Fr2LaInI6 (Fm-3m)

Fr2LaInI6 was modelled from Fr2YInI6 (Fm-3m; itself a constructed crystal) by replacing Y by La.

Method
r2SCAN: meta-GGA DFT (our DFT code), gave the structure
HSE06: hybrid DFT (VASP), relaxed for itself
PBEsol: plane-wave DFT (our DFT code), relaxed for itself

Computing times, on virtual CPUs of a shared AMD EPYC server
Method | k-points | One run
r2SCAN (our DFT code) | 3×3×3 | 33 s on 1 CPU
PBEsol (our DFT code) | 3×3×3 | 28 s on 1 CPU
r2SCAN+D3(BJ)-ATM (our DFT code) | 3×3×3 | 23 s on 1 CPU
DD-RSH-CAM (our DFT code) | 2×2×2 | 75 s on 2 CPUs
HSE06 (VASP) | 2×2×2 | not given
One run is the wall time to compute the 10-atom cell from scratch, at fixed geometry with those k-points, plus any analysis of its bands, orbitals and charges, which differs between methods. One run of DD-RSH-CAM (our DFT code) leaves out the run for its permittivity. Semilocal runs correct the energies, forces and stresses of HSE06 (VASP) for a coarse k-mesh, and a single run's time leaves them out.

Spin-orbit coupling is left out of the properties listed below, though the crystal holds I. The formation energy's elemental references include the I2 molecule. The HSE06 k-mesh is coarse, which can put its gap about 0.05 eV off.

Properties
Property | r2SCAN | HSE06 | PBEsol
Band gap (eV) | 2.58 | 3.21 | 2.18
Formation energy (eV/atom) | −1.646 | −1.525 | −1.446
Volume per atom (Å³) | 54.22 | 55.22 | 51.43
Harmonic-mean hole mass (m_e) | 0.43 | n/a | 0.38
Long-wavelength refractive index | 1.94 | n/a | 2.06
Highest TO phonon at Γ (cm⁻¹) | 132 | 129 | 136

In r2SCAN the gap is nearly direct; the valence edge is mainly I p and In s; the conduction edge is mainly La f. SOGGA11 in the program VASP disagrees on the volume per atom, giving 68.33 Å³.

Stability
At 0 K, r2SCAN finds a vibration that is very soft or unstable.

Structure
The crystal is cubic (Fm-3m). Its primitive cell in POSCAR format:
Fr2LaInI6
1.0
0 6.4722 6.4722
6.4722 0 6.4722
6.4722 6.4722 0
La In I Fr
1 1 6 2
Direct
0 0 0
0.5 0.5 0.5
0.7565 0.2435 0.2435
0.2435 0.7565 0.7565
0.2435 0.7565 0.2435
0.7565 0.2435 0.7565
0.2435 0.2435 0.7565
0.7565 0.7565 0.2435
0.25 0.25 0.25
0.75 0.75 0.75

La has 6 I at 3.15 Å; In has 6 I at 3.32 Å.